Relaxed structures from a DFT study of these cases:
- bulk polar (Pca21) HfO2; stress-free
- bulk fluorite-type NiSi2; stress-free
- a shorted capacitor of polar (Pca21) HfO2 (001) between Ni-ended NiSi2(001) electrodes; 8 cation planes thick, fluorite-type NiSi2 strained to fit the film, abrupt single-domain model

They can include metastable forms, forms that only their symmetry keeps from distorting, and reference structures, such as a clean host or a free molecule. Many lattices were held, and may come from another functional. Learned potentials proposed many of the starting structures, and made any amorphous part.

A periodic stack of film and electrode (16 Hf, 8 Ni, 32 O and 12 Si atoms), relaxed in r2SCAN+rVV10 with its third lattice vector free:
68
Lattice="0 5.0118 0 -5.2214 0 0 -1.5686 -2.5094 30.425" pbc="T T T"
O -1.891 0.908 0.54
O -4.502 1.602 0.535
O -1.252 3.556 1.248
O -3.862 3.961 1.248
Hf -2.42 -0.062 2.461
Hf -5.032 2.563 2.459
O -0.664 0.864 3.121
O -3.276 1.635 3.121
O -1.365 3.545 3.722
O -3.976 3.965 3.722
Hf -5.385 -0.107 4.989
Hf -2.775 2.602 4.989
O -1.93 0.869 5.634
O -4.54 1.625 5.634
O -1.233 3.54 6.241
O -3.844 3.965 6.241
Hf -2.431 -0.095 7.502
Hf -5.042 2.588 7.502
O -0.665 0.863 8.148
O -3.276 1.629 8.148
O -1.367 3.538 8.756
O -3.978 3.966 8.756
Hf -5.395 -0.098 10.016
Hf -2.784 2.591 10.017
O -1.951 0.849 10.64
O -4.562 1.643 10.64
O -1.244 3.531 11.277
O -3.855 3.973 11.277
Hf -2.424 -0.095 12.522
Hf -5.035 2.588 12.522
O -5.838 0.808 13.082
O -3.227 1.685 13.082
O -3.949 -1.019 13.802
O -1.339 3.513 13.802
Hf -5.411 -0.083 14.997
Hf -2.801 2.578 14.997
O -2.087 0.697 15.367
O -4.697 1.797 15.368
O -3.923 -0.98 16.341
O -1.311 3.476 16.341
Hf -2.418 -0.02 17.351
O -5.708 0.637 17.405
O -3.095 1.862 17.406
Hf -5.026 2.519 17.356
Ni -5.343 -0.016 19.182
Ni -2.727 2.534 19.18
Si -4.037 -1.24 20.483
Si -1.432 -1.249 20.503
Si -4.051 1.261 20.544
Si -1.436 1.263 20.533
Ni -2.737 0 21.982
Ni -5.35 2.527 21.983
Si -4.043 -1.242 23.386
Si -1.431 -1.24 23.379
Si -4.043 1.266 23.369
Si -1.433 1.263 23.382
Ni -5.345 0.007 24.76
Ni -2.736 2.527 24.758
Si -4.042 1.267 26.162
Si -1.434 1.266 26.169
Si -4.05 -1.245 26.293
Si -1.438 -1.236 26.276
Ni -2.747 0.075 27.553
Ni -5.359 2.454 27.555
O -2.842 0.941 29.189
O -5.451 1.576 29.188
Hf -4.31 0.209 30.388
Hf -1.699 2.294 30.394
